Relaxed structures: I4/mmm In(110) on F-43m GaP(110)

11 cells of In(110) on 6 of GaP(110), with [3-31] along [1-10]; the film is strained by +4.7% and −1.4% in the plane and −2.6% along its normal. The learned potential PET-MAD placed the film on the substrate, for up to three pairs of terminations. DFT then relaxed up to 6 Å on each side of the interface, with the rest of the substrate held and the rest of the film rigid, and the same atoms of each slab alone.

The interface (Ga60In55P60), relaxed in r2SCAN+rVV10:
175
Lattice="-7.6854 0 0 -3.8427 -16.3033 0 0 0 43.2" pbc="T T F"
P -7.692 -15.101 7.055
P -3.849 -15.101 7.055
P -7.692 -9.667 7.055
P -3.849 -9.667 7.055
P -7.692 -4.232 7.055
P -3.849 -4.232 7.055
Ga -9.613 -13.965 7.655
Ga -5.77 -13.965 7.655
Ga -9.613 -8.53 7.655
Ga -5.77 -8.53 7.655
Ga -5.77 -3.096 7.655
Ga -1.927 -3.096 7.655
Ga -7.686 -10.868 9.104
Ga -3.843 -10.868 9.104
Ga -7.686 -5.433 9.104
Ga -3.843 -5.433 9.104
Ga -3.843 0.001 9.104
Ga 0 0.001 9.104
P -9.609 -12.226 9.19
P -5.766 -12.226 9.19
P -5.766 -6.791 9.19
P -1.924 -6.791 9.19
P -5.766 -1.357 9.19
P -1.924 -1.357 9.19
P -7.686 -14.968 11.081
P -3.843 -14.968 11.081
Ga -9.606 -13.6 11.119
Ga -5.763 -13.6 11.119
P -7.686 -9.533 11.081
P -3.843 -9.533 11.081
Ga -9.606 -8.165 11.119
Ga -5.763 -8.165 11.119
P -7.686 -4.099 11.081
P -3.843 -4.099 11.081
Ga -5.763 -2.731 11.119
Ga -1.92 -2.731 11.119
P -9.607 -12.227 13.017
P -5.764 -12.227 13.017
Ga -7.685 -10.869 13.017
Ga -3.843 -10.869 13.017
P -5.764 -6.793 13.017
P -1.921 -6.793 13.017
Ga -7.685 -5.434 13.017
Ga -3.843 -5.434 13.017
P -5.764 -1.359 13.017
P -1.921 -1.359 13.017
Ga -3.843 0 13.017
Ga 0 0 13.017
P -7.685 -14.945 14.939
P -3.843 -14.945 14.939
Ga -9.607 -13.586 14.939
Ga -5.764 -13.586 14.939
P -7.685 -9.51 14.939
P -3.843 -9.51 14.939
Ga -5.764 -8.152 14.939
Ga -1.921 -8.152 14.939
P -7.685 -4.076 14.939
P -3.843 -4.076 14.939
Ga -5.764 -2.717 14.939
Ga -1.921 -2.717 14.939
P -9.607 -12.227 16.86
P -5.764 -12.227 16.86
Ga -7.685 -10.869 16.86
Ga -3.843 -10.869 16.86
P -5.764 -6.793 16.86
P -1.921 -6.793 16.86
Ga -7.685 -5.434 16.86
Ga -3.843 -5.434 16.86
P -5.764 -1.359 16.86
P -1.921 -1.359 16.86
Ga -3.843 0 16.86
Ga 0 0 16.86
P -7.685 -14.945 18.781
P -3.843 -14.945 18.781
Ga -9.607 -13.586 18.781
Ga -5.764 -13.586 18.781
P -7.685 -9.51 18.781
P -3.843 -9.51 18.781
Ga -5.764 -8.152 18.781
Ga -1.921 -8.152 18.781
P -7.685 -4.076 18.781
P -3.843 -4.076 18.781
Ga -5.764 -2.717 18.781
Ga -1.921 -2.717 18.781
Ga -11.523 -16.295 20.728
P -9.601 -12.239 20.715
P -5.764 -12.234 20.701
Ga -7.684 -10.889 20.678
Ga -3.839 -10.885 20.694
P -5.757 -6.775 20.676
P -1.917 -6.765 20.664
Ga -7.676 -5.426 20.708
Ga -3.84 -5.426 20.705
P -5.762 -1.375 20.727
P -1.915 -1.376 20.731
Ga -3.839 -0.013 20.713
P -7.684 -9.49 22.547
Ga -9.597 -8.144 22.537
P -7.676 -14.956 22.647
P -3.832 -14.883 22.639
Ga -5.786 -13.573 22.638
P -3.835 -9.483 22.581
Ga -5.769 -8.145 22.566
Ga -5.74 -2.765 22.645
Ga -1.92 -2.778 22.643
Ga -9.562 -13.565 22.673
P -7.671 -4.109 22.668
P -3.836 -4.146 22.681
Ga -3.803 -10.883 24.449
Ga -11.516 -16.291 24.503
P -5.801 -12.118 24.498
P -5.787 -6.894 24.545
P -1.919 -6.891 24.503
Ga -7.695 -5.527 24.55
P -5.754 -1.353 24.518
P -1.885 -1.379 24.526
P -9.525 -12.166 24.585
Ga -7.683 -10.661 24.581
Ga -3.859 -5.554 24.603
Ga -3.807 -0.026 24.558
In -9.172 -8.699 26.286
In -6.229 -8.692 26.354
In -5.365 -13.019 26.857
In -3.797 -4.357 26.95
In -6.076 -2.259 26.917
In -3.711 -15.427 27.018
In -7.445 -15.3 27.024
In -1.805 -2.053 27.031
In -9.595 -12.965 27.107
In -3.833 -10.089 27.079
In -7.879 -4.726 27.097
In -7.805 -7.657 28.764
In -8.908 -10.561 29.111
In -2.391 -5.796 29.139
In -9.487 -16.014 29.172
In -5.62 -5.463 29.158
In -4.068 -2.267 29.189
In -5.487 -16.181 29.419
In -7.175 -13.248 29.359
In -4.082 -11.956 29.392
In -4.913 -8.71 29.5
In -7.841 -2.877 29.645
In -7.733 -15.333 31.716
In -4.589 -13.851 31.716
In -9.13 -12.369 31.716
In -5.986 -10.887 31.716
In -2.842 -9.405 31.716
In -7.384 -7.923 31.716
In -4.239 -6.441 31.716
In -8.781 -4.959 31.716
In -5.637 -3.477 31.716
In -2.493 -1.994 31.716
In -7.034 -0.512 31.716
In -5.461 -16.08 33.99
In -10.002 -14.598 33.99
In -6.858 -13.116 33.99
In -3.714 -11.633 33.99
In -8.256 -10.151 33.99
In -5.112 -8.669 33.99
In -1.968 -7.187 33.99
In -6.509 -5.705 33.99
In -3.365 -4.223 33.99
In -7.906 -2.741 33.99
In -4.762 -1.259 33.99
In -7.731 -15.335 36.265
In -4.588 -13.853 36.265
In -9.129 -12.37 36.265
In -5.985 -10.888 36.265
In -2.841 -9.406 36.265
In -7.382 -7.924 36.265
In -4.238 -6.442 36.265
In -8.78 -4.96 36.265
In -5.636 -3.478 36.265
In -2.491 -1.996 36.265
In -7.033 -0.514 36.265

The strained slab of I4/mmm In(110) alone (In55), relaxed in r2SCAN+rVV10:
55
Lattice="-7.6854 0 0 -3.8427 -16.3033 0 0 0 22.4" pbc="T T F"
In -7.584 -15.671 6.579
In -4.44 -14.188 6.579
In -8.981 -12.706 6.579
In -5.837 -11.224 6.579
In -2.693 -9.742 6.579
In -7.235 -8.26 6.579
In -4.091 -6.778 6.579
In -8.632 -5.296 6.579
In -5.488 -3.814 6.579
In -2.344 -2.332 6.579
In -6.885 -0.849 6.579
In -9.855 -14.929 8.939
In -6.711 -13.447 8.939
In -3.567 -11.965 8.939
In -8.108 -10.482 8.939
In -4.964 -9 8.939
In -1.82 -7.518 8.939
In -6.362 -6.036 8.939
In -3.218 -4.554 8.939
In -7.759 -3.072 8.939
In -4.615 -1.59 8.939
In -1.471 -0.108 8.939
In -7.584 -15.67 11.203
In -4.44 -14.188 11.203
In -8.981 -12.706 11.203
In -5.837 -11.224 11.203
In -2.693 -9.742 11.203
In -7.235 -8.26 11.203
In -4.09 -6.778 11.203
In -8.632 -5.296 11.203
In -5.488 -3.813 11.203
In -2.344 -2.331 11.203
In -6.885 -0.849 11.203
In -9.854 -14.935 13.477
In -6.71 -13.453 13.477
In -3.566 -11.97 13.477
In -8.107 -10.488 13.477
In -4.963 -9.006 13.477
In -1.819 -7.524 13.477
In -6.36 -6.042 13.477
In -3.216 -4.56 13.477
In -7.758 -3.078 13.477
In -4.614 -1.596 13.477
In -1.469 -0.114 13.477
In -7.583 -15.672 15.752
In -4.439 -14.19 15.752
In -8.98 -12.707 15.752
In -5.836 -11.225 15.752
In -2.692 -9.743 15.752
In -7.233 -8.261 15.752
In -4.089 -6.779 15.752
In -8.631 -5.297 15.752
In -5.487 -3.815 15.752
In -2.343 -2.333 15.752
In -6.884 -0.851 15.752
